Relaxed structures: P42/mnm MgH2(101) on P21 Te2O5(001)

1 cell of MgH2(101) on 1 of Te2O5(001), with [010] along [010]; the film is strained by +4.8% and −0.1% in the plane and −1.2% along its normal. The learned potential PET-MAD placed the film on the substrate, for up to three pairs of terminations. DFT then relaxed up to 6 Å on each side of the interface, with the rest of the substrate held and the rest of the film rigid, and the same atoms of each slab alone.

The interface (32 H, 16 Mg, 30 O and 12 Te atoms), relaxed in r2SCAN+rVV10:
90
Lattice="4.6808 0 0 0 5.3706 0 0 0 56" pbc="T T F"
O 1.762 0.84 6.805
Te 0.272 1.297 7.69
O 0.951 2.681 8.918
O 0.422 5.297 9.072
O 2.999 1.237 9.89
O 3.069 3.908 9.926
Te 1.829 2.623 10.602
Te 4.152 5.284 10.75
O 0.676 1.296 11.446
O 0.733 3.983 11.421
O 2.795 2.541 12.262
O 3.325 5.239 12.443
Te 2.35 1.25 13.623
O 3.993 1.565 14.459
O 1.652 2.97 14.556
Te 0.009 3.286 15.393
O 0.985 4.667 16.572
O 0.438 2.013 16.755
O 3.051 0.617 17.594
O 3.064 3.296 17.556
Te 1.836 4.66 18.225
Te 4.176 1.944 18.418
O 0.71 0.617 19.049
O 0.724 3.308 19.087
O 2.779 4.591 19.887
O 3.325 1.937 20.07
Te 2.35 3.318 21.25
O 3.993 3.634 22.086
O 1.652 5.039 22.184
Te 0.009 5.354 23.02
O 0.997 1.341 24.228
O 0.4 4.048 24.361
O 2.89 5.158 25.233
O 3.166 2.477 25.27
Te 1.808 1.275 25.917
Te 4.153 3.934 26.032
O 0.511 0.049 26.691
O 0.838 2.766 26.671
O 2.649 1.14 27.613
O 3.409 3.801 27.771
Te 2.219 4.958 28.845
O 3.651 0.248 29.871
H 2.092 3.401 30.227
H 1.331 0.633 30.556
Mg 2.823 1.77 31.117
Mg 0.081 4.826 31.346
H 4.173 3.058 31.812
H 3.664 0.541 32.334
H 1.738 1.883 32.897
H 1.194 4.562 32.967
Mg 0.323 2.981 33.696
Mg 2.581 0.366 33.805
H 4.066 1.471 34.53
H 3.534 4.119 34.456
H 1.221 2.897 35.446
H 1.729 0.214 35.501
Mg 0.302 1.333 36.214
Mg 2.643 4.017 36.215
H 3.538 2.445 36.95
H 4.086 5.135 36.954
H 1.201 1.24 37.931
H 1.749 3.927 37.933
Mg 2.643 2.357 38.668
Mg 0.302 5.044 38.668
H 3.538 0.786 39.404
H 4.086 3.476 39.408
H 1.749 2.267 40.387
H 1.201 4.951 40.385
Mg 2.643 0.697 41.122
Mg 0.302 3.385 41.122
H 4.086 1.816 41.861
H 3.538 4.497 41.858
H 1.749 0.607 42.841
H 1.201 3.292 42.839
Mg 0.302 1.725 43.576
Mg 2.643 4.408 43.576
H 4.117 0.122 44.288
H 3.507 2.806 44.287
H 1.188 1.608 45.292
H 1.763 4.296 45.295
Mg 0.337 0.019 46.022
Mg 2.609 2.703 46.022
H 3.534 1.11 46.66
H 4.094 3.795 46.664
H 1.765 2.58 47.812
H 1.184 5.265 47.812
Mg 2.834 0.926 48.414
Mg 0.116 3.611 48.415
H 4.071 2.117 49.202
H 3.556 4.801 49.197

The strained slab of P42/mnm MgH2(101) alone (32 H and 16 Mg atoms), relaxed in r2SCAN+rVV10:
48
Lattice="4.6808 0 0 0 5.3706 0 0 0 32" pbc="T T F"
H 1.225 0.94 6.695
H 1.743 3.626 6.698
Mg 2.468 2.128 7.479
Mg 0.503 4.812 7.478
H 3.534 0.47 8.082
H 4.117 3.149 8.08
H 1.768 1.946 9.234
H 1.204 4.629 9.232
Mg 2.689 0.349 9.87
Mg 0.278 3.035 9.869
H 4.11 1.444 10.602
H 3.531 4.125 10.598
H 1.79 0.248 11.607
H 1.177 2.934 11.604
Mg 0.313 1.331 12.317
Mg 2.654 4.014 12.317
H 3.549 2.443 13.053
H 4.096 5.133 13.057
H 1.212 1.238 14.034
H 1.76 3.924 14.036
Mg 2.654 2.354 14.771
Mg 0.313 5.042 14.771
H 3.549 0.783 15.507
H 4.096 3.473 15.511
H 1.76 2.265 16.49
H 1.212 4.949 16.488
Mg 2.654 0.695 17.225
Mg 0.313 3.382 17.225
H 4.096 1.813 17.964
H 3.549 4.494 17.961
H 1.76 0.605 18.944
H 1.212 3.289 18.942
Mg 0.313 1.723 19.679
Mg 2.654 4.406 19.679
H 4.128 0.12 20.39
H 3.518 2.803 20.39
H 1.199 1.605 21.395
H 1.774 4.294 21.398
Mg 0.348 0.016 22.125
Mg 2.62 2.7 22.125
H 3.545 1.108 22.763
H 4.105 3.792 22.767
H 1.776 2.578 23.915
H 1.195 5.263 23.915
Mg 2.845 0.923 24.517
Mg 0.127 3.608 24.517
H 4.082 2.115 25.305
H 3.567 4.799 25.3
